Relaxed structures: FrZnI3

Films of FrZnI3 with (010) faces were cut to different thicknesses. Each has the bulk's composition, and bare surfaces. Indices refer to the conventional cell of the ordered crystal (Cmc21). The in-plane lattice was held at the bulk's, and all atoms relaxed.

FrZnI3 (Cmc21), relaxed in PBEsol (VASP):
{"group": "Cmc2_1", "cell": {"a": 8.344, "b": 14.739, "c": 6.919}, "sites": [["Fr", "4a", 0, 0.1302, 0.4995], ["I", "4a", 0, 0.4037, 0.0014], ["I", "8b", 0.235, 0.1447, 0.0055], ["Zn", "4a", 0, 0.4269, 0.619]]}

The (010) surface of FrZnI3 (Cmc21), 7.4 Å film, relaxed in r2SCAN (VASP):
10
Lattice="7.0676 0 0 0 8.5107 0 0 0 17.2621" pbc="T T F"
I 3.476 2.263 6.557
I 3.476 6.248 6.557
Fr 7.041 4.255 6.992
I 0.036 0 7.191
Zn 2.716 0 7.538
Zn 6.25 0 9.724
I 3.57 0 10.071
Fr 3.508 4.255 10.27
I 7.009 2.263 10.706
I 7.009 6.248 10.706

The (010) surface of FrZnI3 (Cmc21), 7.4 Å film, relaxed in PBEsol (VASP):
10
Lattice="6.919 0 0 0 8.3437 0 0 0 17.2621" pbc="T T F"
I 3.417 2.256 6.597
I 3.417 6.088 6.597
Fr 6.904 4.172 7.059
I 0.004 0 7.184
Zn 2.651 0 7.55
Zn 6.11 0 9.712
I 3.463 0 10.078
Fr 3.445 4.172 10.203
I 6.876 2.256 10.666
I 6.876 6.088 10.666

The (010) surface of FrZnI3 (Cmc21), 14.7 Å film, relaxed in r2SCAN (VASP):
20
Lattice="7.0676 0 0 0 8.5107 0 0 0 24.6317" pbc="T T F"
I 3.462 2.274 6.483
I 3.462 6.237 6.483
Fr 7.033 4.255 6.97
I 0.035 0 7.127
Zn 2.744 0 7.441
Zn 6.227 0 9.623
I 3.569 0 9.985
Fr 3.52 4.255 10.519
I 7.019 2.223 10.7
I 7.019 6.287 10.7
I 3.486 2.032 13.932
I 3.486 6.479 13.932
Fr 7.053 0 14.112
I 0.035 4.255 14.647
Zn 2.693 4.255 15.008
Zn 6.278 4.255 17.191
I 3.569 4.255 17.505
Fr 3.5 0 17.662
I 6.996 1.982 18.149
I 6.996 6.529 18.149

The (010) surface of FrZnI3 (Cmc21), 14.7 Å film, relaxed in PBEsol (VASP):
20
Lattice="6.919 0 0 0 8.3437 0 0 0 24.6317" pbc="T T F"
I 3.408 2.267 6.61
I 3.408 6.077 6.61
Fr 6.907 4.172 7.121
I 6.916 0 7.186
Zn 2.665 0 7.533
Zn 6.078 0 9.674
I 3.455 0 10.068
Fr 3.466 4.172 10.546
I 6.89 2.205 10.743
I 6.89 6.138 10.743
I 3.431 1.966 13.889
I 3.431 6.377 13.889
Fr 0.007 0 14.086
I 6.914 4.172 14.563
Zn 2.619 4.172 14.957
Zn 6.124 4.172 17.099
I 3.456 4.172 17.445
Fr 3.448 0 17.511
I 6.868 1.905 18.022
I 6.868 6.439 18.022

The (010) surface of FrZnI3 (Cmc21), 22.1 Å film, relaxed in r2SCAN (VASP):
30
Lattice="7.0676 0 0 0 8.5107 0 0 0 32.0014" pbc="T T F"
I 3.465 2.271 6.369
I 3.465 6.24 6.369
Fr 7.032 4.255 6.865
I 0.038 0 7.06
Zn 2.748 0 7.332
Zn 6.233 0 9.565
I 3.572 0 9.881
Fr 3.52 4.255 10.424
I 7.022 2.223 10.637
I 7.022 6.287 10.637
I 3.474 2.03 13.85
I 3.474 6.48 13.85
Fr 7.047 0 14.07
I 0.026 4.255 14.583
Zn 2.702 4.255 14.913
Zn 6.236 4.255 17.088
I 3.559 4.255 17.418
Fr 3.513 0 17.931
I 7.007 2.03 18.151
I 7.007 6.48 18.151
I 3.488 2.223 21.364
I 3.488 6.287 21.364
Fr 7.053 4.255 21.577
I 0.038 0 22.12
Zn 2.699 0 22.437
Zn 6.281 0 24.67
I 3.572 0 24.941
Fr 3.498 4.255 25.137
I 6.998 2.271 25.632
I 6.998 6.24 25.632

The (010) surface of FrZnI3 (Cmc21), 22.1 Å film, relaxed in PBEsol (VASP):
30
Lattice="6.919 0 0 0 8.3437 0 0 0 32.0014" pbc="T T F"
I 3.409 2.264 6.553
I 3.409 6.08 6.553
Fr 6.903 4.172 7.093
I 0.002 0 7.164
Zn 2.676 0 7.487
Zn 6.085 0 9.651
I 3.458 0 10.025
Fr 3.466 4.172 10.542
I 6.891 2.206 10.725
I 6.891 6.138 10.725
I 3.415 1.961 13.86
I 3.415 6.382 13.86
Fr 6.915 0 14.059
I 6.905 4.172 14.583
Zn 2.635 4.172 14.918
Zn 6.094 4.172 17.083
I 3.446 4.172 17.418
Fr 3.455 0 17.942
I 6.874 1.961 18.142
I 6.874 6.382 18.142
I 3.432 2.206 21.277
I 3.432 6.138 21.277
Fr 0.006 4.172 21.459
I 6.917 0 21.976
Zn 2.626 0 22.351
Zn 6.135 0 24.514
I 3.462 0 24.837
Fr 3.443 4.172 24.909
I 6.869 2.264 25.448
I 6.869 6.08 25.448
